Relaxed structures from a DFT study of these cases:
- interstitial B in Ta (Im-3m)
- B on Ta's site in Ta (Im-3m)

They can include metastable forms and reference structures, such as a clean host or a free molecule. Learned potentials proposed many of the starting structures, and made any amorphous part.

A periodic cell (1 B and 216 Ta atoms), relaxed in r2SCAN:
217
Lattice="-9.9163 9.9163 9.9163 9.9163 -9.9163 9.9163 9.9163 9.9163 -9.9163" pbc="T T T"
Ta 8.262 8.262 -8.26
Ta 6.614 6.614 -6.614
Ta 9.921 6.61 -6.605
Ta 13.217 6.61 -6.605
Ta 6.61 9.921 -6.605
Ta 6.61 13.217 -6.605
Ta 9.86 9.86 -6.514
Ta 11.569 8.24 -4.914
Ta 8.25 8.25 -4.937
Ta 8.24 11.569 -4.914
Ta 9.911 3.3 -3.301
Ta 13.227 3.3 -3.301
Ta 6.608 6.608 -3.302
Ta 9.918 6.595 -3.294
Ta 13.22 6.595 -3.294
Ta 3.3 9.911 -3.301
Ta 6.595 9.918 -3.294
Ta 9.903 9.903 -3.267
Ta 3.3 13.227 -3.301
Ta 6.595 13.22 -3.294
Ta 11.569 1.653 -1.654
Ta 4.96 4.96 -1.657
Ta 1.653 11.569 -1.654
Ta 8.25 1.653 -1.647
Ta 14.888 1.653 -1.647
Ta 8.253 4.947 -1.648
Ta 11.569 4.943 -1.647
Ta 1.653 8.25 -1.647
Ta 11.569 8.244 -1.637
Ta 4.947 8.253 -1.648
Ta 8.256 8.256 -1.646
Ta 4.943 11.569 -1.647
Ta 8.244 11.569 -1.637
Ta 1.653 14.888 -1.647
Ta 0.05 0.05 0
Ta 3.256 0.05 0
Ta 6.586 0.005 0
Ta 9.912 0.009 0
Ta 13.226 0.009 0
Ta 16.552 0.005 0
B 1.653 1.653 0
Ta 0.05 3.256 0
Ta 3.256 3.256 0
Ta 6.586 3.301 0
Ta 9.912 3.296 0
Ta 13.226 3.296 0
Ta 0.005 6.586 0
Ta 3.301 6.586 0
Ta 6.603 6.603 0
Ta 9.91 6.593 0
Ta 13.228 6.593 0
Ta 0.009 9.912 0
Ta 3.296 9.912 0
Ta 6.593 9.91 0
Ta 9.91 9.91 0
Ta 0.009 13.226 0
Ta 3.296 13.226 0
Ta 6.593 13.228 0
Ta 0.005 16.552 0
Ta 8.253 -1.641 1.648
Ta 11.569 -1.638 1.647
Ta 14.885 -1.641 1.648
Ta 8.25 1.653 1.647
Ta 14.888 1.653 1.647
Ta 8.253 4.947 1.648
Ta 11.569 4.943 1.647
Ta 1.653 8.25 1.647
Ta 11.569 8.244 1.637
Ta -1.641 8.253 1.648
Ta 4.947 8.253 1.648
Ta 8.256 8.256 1.646
Ta -1.638 11.569 1.647
Ta 4.943 11.569 1.647
Ta 8.244 11.569 1.637
Ta -1.641 14.885 1.648
Ta 1.653 14.888 1.647
Ta 4.96 -1.654 1.657
Ta 1.653 -1.639 1.683
Ta -1.639 1.653 1.683
Ta 4.944 1.653 1.683
Ta 11.569 1.653 1.654
Ta 1.653 4.944 1.683
Ta -1.654 4.96 1.657
Ta 4.96 4.96 1.657
Ta 1.653 11.569 1.654
Ta 1.653 1.653 2.102
Ta 6.608 -3.302 3.302
Ta 9.918 -3.289 3.294
Ta 13.22 -3.289 3.294
Ta 6.612 0.004 3.311
Ta 9.911 0.006 3.301
Ta 13.227 0.006 3.301
Ta 6.612 3.301 3.311
Ta 9.911 3.3 3.301
Ta 13.227 3.3 3.301
Ta -3.302 6.608 3.302
Ta 0.004 6.612 3.311
Ta 3.301 6.612 3.311
Ta 6.608 6.608 3.302
Ta 9.918 6.595 3.294
Ta 13.22 6.595 3.294
Ta -3.289 9.918 3.294
Ta 0.006 9.911 3.301
Ta 3.3 9.911 3.301
Ta 6.595 9.918 3.294
Ta 9.903 9.903 3.267
Ta -3.289 13.22 3.294
Ta 0.006 13.227 3.301
Ta 3.3 13.227 3.301
Ta 6.595 13.22 3.294
Ta 3.361 -0.056 3.403
Ta -0.056 3.361 3.403
Ta 3.361 3.361 3.403
Ta 11.569 8.24 4.914
Ta 8.25 8.25 4.937
Ta 8.24 11.569 4.914
Ta 4.972 -1.666 4.979
Ta 8.268 -1.649 4.958
Ta 11.569 -1.645 4.954
Ta 14.871 -1.649 4.958
Ta 1.653 1.653 5.049
Ta 4.982 1.653 5.002
Ta 8.271 1.653 4.963
Ta 11.569 1.653 4.958
Ta 14.867 1.653 4.963
Ta -1.666 4.972 4.979
Ta 1.653 4.982 5.002
Ta 4.972 4.972 4.979
Ta 8.268 4.954 4.958
Ta 11.569 4.951 4.954
Ta 14.871 4.954 4.958
Ta -1.649 8.268 4.958
Ta 1.653 8.271 4.963
Ta 4.954 8.268 4.958
Ta -1.645 11.569 4.954
Ta 1.653 11.569 4.958
Ta 4.951 11.569 4.954
Ta -1.649 14.871 4.958
Ta 1.653 14.867 4.963
Ta 4.954 14.871 4.958
Ta 9.86 9.86 6.514
Ta 6.614 -3.309 6.614
Ta 9.921 -3.304 6.605
Ta 13.217 -3.304 6.605
Ta 3.319 -0.013 6.649
Ta 6.627 0.002 6.622
Ta 9.922 -0.006 6.615
Ta -0.013 3.319 6.649
Ta 3.319 3.319 6.649
Ta 6.627 3.304 6.622
Ta 9.922 3.311 6.615
Ta -3.309 6.614 6.614
Ta 0.002 6.627 6.622
Ta 3.304 6.627 6.622
Ta 6.614 6.614 6.614
Ta 9.921 6.61 6.605
Ta 13.217 6.61 6.605
Ta -3.304 9.921 6.605
Ta -0.006 9.922 6.615
Ta 3.311 9.922 6.615
Ta 6.61 9.921 6.605
Ta -3.304 13.217 6.605
Ta 6.61 13.217 6.605
Ta 11.569 -4.972 8.234
Ta -4.972 11.569 8.234
Ta 4.968 -4.97 8.268
Ta 8.262 -4.957 8.26
Ta 4.966 -1.661 8.27
Ta 8.275 -1.663 8.268
Ta 1.653 1.653 8.273
Ta 4.978 1.653 8.28
Ta 8.278 1.653 8.269
Ta -4.97 4.968 8.268
Ta -1.661 4.966 8.27
Ta 1.653 4.978 8.28
Ta 4.966 4.966 8.27
Ta 8.275 4.968 8.268
Ta -4.957 8.262 8.26
Ta -1.663 8.275 8.268
Ta 1.653 8.278 8.269
Ta 4.968 8.275 8.268
Ta 8.262 8.262 8.26
Ta 6.636 -6.615 9.916
Ta 6.619 -3.313 9.916
Ta 3.312 -0.006 9.916
Ta 6.628 -0.006 9.916
Ta -0.006 3.312 9.916
Ta 3.312 3.312 9.916
Ta 6.628 3.312 9.916
Ta -6.615 6.636 9.916
Ta -3.313 6.619 9.916
Ta -0.006 6.628 9.916
Ta 3.312 6.628 9.916
Ta 6.619 6.619 9.916
Ta 4.968 -4.97 11.565
Ta 4.966 -1.661 11.563
Ta 1.653 1.653 11.559
Ta 4.978 1.653 11.553
Ta -4.97 4.968 11.565
Ta -1.661 4.966 11.563
Ta 1.653 4.978 11.553
Ta 4.966 4.966 11.563
Ta 3.319 -0.013 13.184
Ta -0.013 3.319 13.184
Ta 3.319 3.319 13.184
Ta 1.653 1.653 14.783
Ta 4.982 1.653 14.83
Ta 1.653 4.982 14.83
Ta 4.972 -1.666 14.853
Ta -1.666 4.972 14.853
Ta 4.972 4.972 14.853
Ta 3.361 -0.056 16.43
Ta -0.056 3.361 16.43
Ta 3.361 3.361 16.43
Ta 1.653 1.653 17.731
Ta 1.653 -1.639 18.15
Ta -1.639 1.653 18.15

A periodic cell (1 B and 215 Ta atoms), relaxed in r2SCAN:
216
Lattice="-9.9163 9.9163 9.9163 9.9163 -9.9163 9.9163 9.9163 9.9163 -9.9163" pbc="T T T"
Ta 8.292 11.536 -8.292
Ta 6.634 6.632 -6.634
Ta 6.629 9.919 -6.629
Ta 6.612 13.216 -6.612
Ta 4.964 4.962 -4.964
Ta 8.268 4.972 -4.971
Ta 11.565 4.972 -4.971
Ta 4.968 8.267 -4.968
Ta 8.27 8.27 -4.977
Ta 4.962 11.569 -4.962
Ta 6.611 3.307 -3.306
Ta 9.916 3.311 -3.311
Ta 13.222 3.307 -3.306
Ta 3.307 6.603 -3.307
Ta 6.615 6.617 -3.316
Ta 9.916 6.623 -3.316
Ta 3.308 9.913 -3.308
Ta 6.616 9.916 -3.311
Ta 3.301 13.227 -3.301
Ta 4.953 1.655 -1.656
Ta 8.268 1.657 -1.656
Ta 11.564 1.657 -1.656
Ta 14.88 1.655 -1.656
Ta 4.957 4.955 -1.654
Ta 8.264 4.963 -1.659
Ta 11.569 4.963 -1.659
Ta 1.654 8.258 -1.654
Ta 4.959 8.259 -1.657
Ta 1.656 11.557 -1.656
Ta 4.957 11.57 -1.653
Ta 1.66 14.872 -1.66
Ta 1.648 4.935 -1.648
Ta 8.262 8.263 -1.649
Ta 1.556 18.258 -1.556
Ta 3.333 0.026 0
Ta 6.621 0.001 0
Ta 9.916 0.001 0
Ta 13.212 0.001 0
Ta 16.5 0.026 0
B 0 0.613 0
Ta 0 3.261 0
Ta 3.3 3.292 0
Ta 6.611 3.306 0
Ta 9.916 3.313 0
Ta 13.221 3.306 0
Ta 16.532 3.292 0
Ta 0 6.609 0
Ta 3.301 6.599 0
Ta 6.609 6.609 0
Ta 9.916 6.611 0
Ta 0 9.915 0
Ta 3.31 9.909 0
Ta 6.607 9.915 0
Ta 0 13.202 0
Ta 3.302 13.221 0
Ta 0 16.427 0
Ta 3.269 16.553 0
Ta 4.939 -1.646 1.646
Ta 14.894 -1.646 1.646
Ta 1.624 1.619 1.624
Ta -1.648 4.935 1.648
Ta 1.648 4.935 1.648
Ta 8.262 8.263 1.649
Ta -1.556 18.258 1.556
Ta 1.556 18.258 1.556
Ta 8.267 -1.654 1.655
Ta 11.565 -1.654 1.655
Ta 4.953 1.655 1.656
Ta 8.268 1.657 1.656
Ta 11.564 1.657 1.656
Ta 14.88 1.655 1.656
Ta 4.957 4.955 1.654
Ta 8.264 4.963 1.659
Ta 11.569 4.963 1.659
Ta -1.654 8.258 1.654
Ta 1.654 8.258 1.654
Ta 4.959 8.259 1.657
Ta -1.656 11.557 1.656
Ta 1.656 11.557 1.656
Ta 4.957 11.57 1.653
Ta -1.66 14.872 1.66
Ta 1.66 14.872 1.66
Ta 3.283 -3.284 3.283
Ta 6.6 -3.299 3.301
Ta 9.916 -3.307 3.307
Ta 13.233 -3.299 3.301
Ta 0 0.026 3.333
Ta 3.288 0.003 3.288
Ta 6.605 -0.001 3.301
Ta 9.916 -0.001 3.31
Ta 13.228 -0.001 3.301
Ta 0 3.292 3.3
Ta 3.304 3.3 3.304
Ta 6.611 3.307 3.306
Ta 9.916 3.311 3.311
Ta 13.222 3.307 3.306
Ta -3.307 6.603 3.307
Ta 0 6.599 3.301
Ta 3.307 6.603 3.307
Ta 6.615 6.617 3.316
Ta 9.916 6.623 3.316
Ta -3.308 9.913 3.308
Ta 0 9.909 3.31
Ta 3.308 9.913 3.308
Ta 6.616 9.916 3.311
Ta -3.301 13.227 3.301
Ta 0 13.221 3.302
Ta 3.301 13.227 3.301
Ta 0 16.553 3.269
Ta 1.646 -1.646 4.939
Ta 4.948 -1.649 4.948
Ta 4.952 -4.954 4.952
Ta 8.262 -4.961 4.959
Ta 11.571 -4.961 4.959
Ta 8.259 -1.658 4.957
Ta 11.573 -1.658 4.957
Ta -1.656 1.655 4.953
Ta 1.656 1.655 4.953
Ta 4.954 1.653 4.954
Ta 8.263 1.653 4.959
Ta 11.57 1.653 4.959
Ta -4.964 4.962 4.964
Ta -1.654 4.955 4.957
Ta 1.654 4.955 4.957
Ta 4.964 4.962 4.964
Ta 8.268 4.972 4.971
Ta 11.565 4.972 4.971
Ta -4.968 8.267 4.968
Ta -1.657 8.259 4.959
Ta 1.657 8.259 4.959
Ta 4.968 8.267 4.968
Ta 8.27 8.27 4.977
Ta -4.962 11.569 4.962
Ta -1.653 11.57 4.957
Ta 1.653 11.57 4.957
Ta 4.962 11.569 4.962
Ta 3.301 -3.299 6.6
Ta 6.609 -3.313 6.609
Ta 9.916 -3.318 6.615
Ta 0 0.001 6.621
Ta 3.301 -0.001 6.605
Ta 6.608 -0.003 6.608
Ta 9.916 -0.007 6.607
Ta -3.306 3.307 6.611
Ta 0 3.306 6.611
Ta 3.306 3.307 6.611
Ta 6.615 3.311 6.615
Ta 9.916 3.304 6.615
Ta -6.634 6.632 6.634
Ta -3.316 6.617 6.615
Ta 0 6.609 6.609
Ta 3.316 6.617 6.615
Ta 6.634 6.632 6.634
Ta 9.916 6.636 6.647
Ta -6.629 9.919 6.629
Ta -3.311 9.916 6.616
Ta 0 9.915 6.607
Ta 3.311 9.916 6.616
Ta 6.629 9.919 6.629
Ta -6.612 13.216 6.612
Ta 6.612 13.216 6.612
Ta 4.959 -4.961 8.262
Ta 8.268 -4.982 8.268
Ta 1.655 -1.654 8.267
Ta 4.957 -1.658 8.259
Ta 8.263 -1.659 8.263
Ta 8.26 1.641 8.26
Ta -1.656 1.657 8.268
Ta 1.656 1.657 8.268
Ta 4.959 1.653 8.263
Ta -4.971 4.972 8.268
Ta -1.659 4.963 8.264
Ta 1.659 4.963 8.264
Ta 4.971 4.972 8.268
Ta 8.256 4.956 8.256
Ta -4.977 8.27 8.27
Ta -1.649 8.263 8.262
Ta 1.649 8.263 8.262
Ta 4.977 8.27 8.27
Ta -8.292 11.536 8.292
Ta 8.292 11.536 8.292
Ta 8.36 8.342 8.36
Ta 3.307 -3.307 9.916
Ta 6.615 -3.318 9.916
Ta 0 0.001 9.916
Ta 3.31 -0.001 9.916
Ta 6.607 -0.007 9.916
Ta -3.311 3.311 9.916
Ta 0 3.313 9.916
Ta 3.311 3.311 9.916
Ta 6.615 3.304 9.916
Ta -3.316 6.623 9.916
Ta 0 6.611 9.916
Ta 3.316 6.623 9.916
Ta 6.647 6.636 9.916
Ta 4.959 -4.961 11.571
Ta 1.655 -1.654 11.565
Ta 4.957 -1.658 11.573
Ta -1.656 1.657 11.564
Ta 1.656 1.657 11.564
Ta 4.959 1.653 11.57
Ta -4.971 4.972 11.565
Ta -1.659 4.963 11.569
Ta 1.659 4.963 11.569
Ta 4.971 4.972 11.565
Ta 3.301 -3.299 13.233
Ta 0 0.001 13.212
Ta 3.301 -0.001 13.228
Ta -3.306 3.307 13.222
Ta 0 3.306 13.221
Ta 3.306 3.307 13.222
Ta 1.646 -1.646 14.894
Ta -1.656 1.655 14.88
Ta 1.656 1.655 14.88
Ta 0 0.026 16.5
Ta 0 3.292 16.532
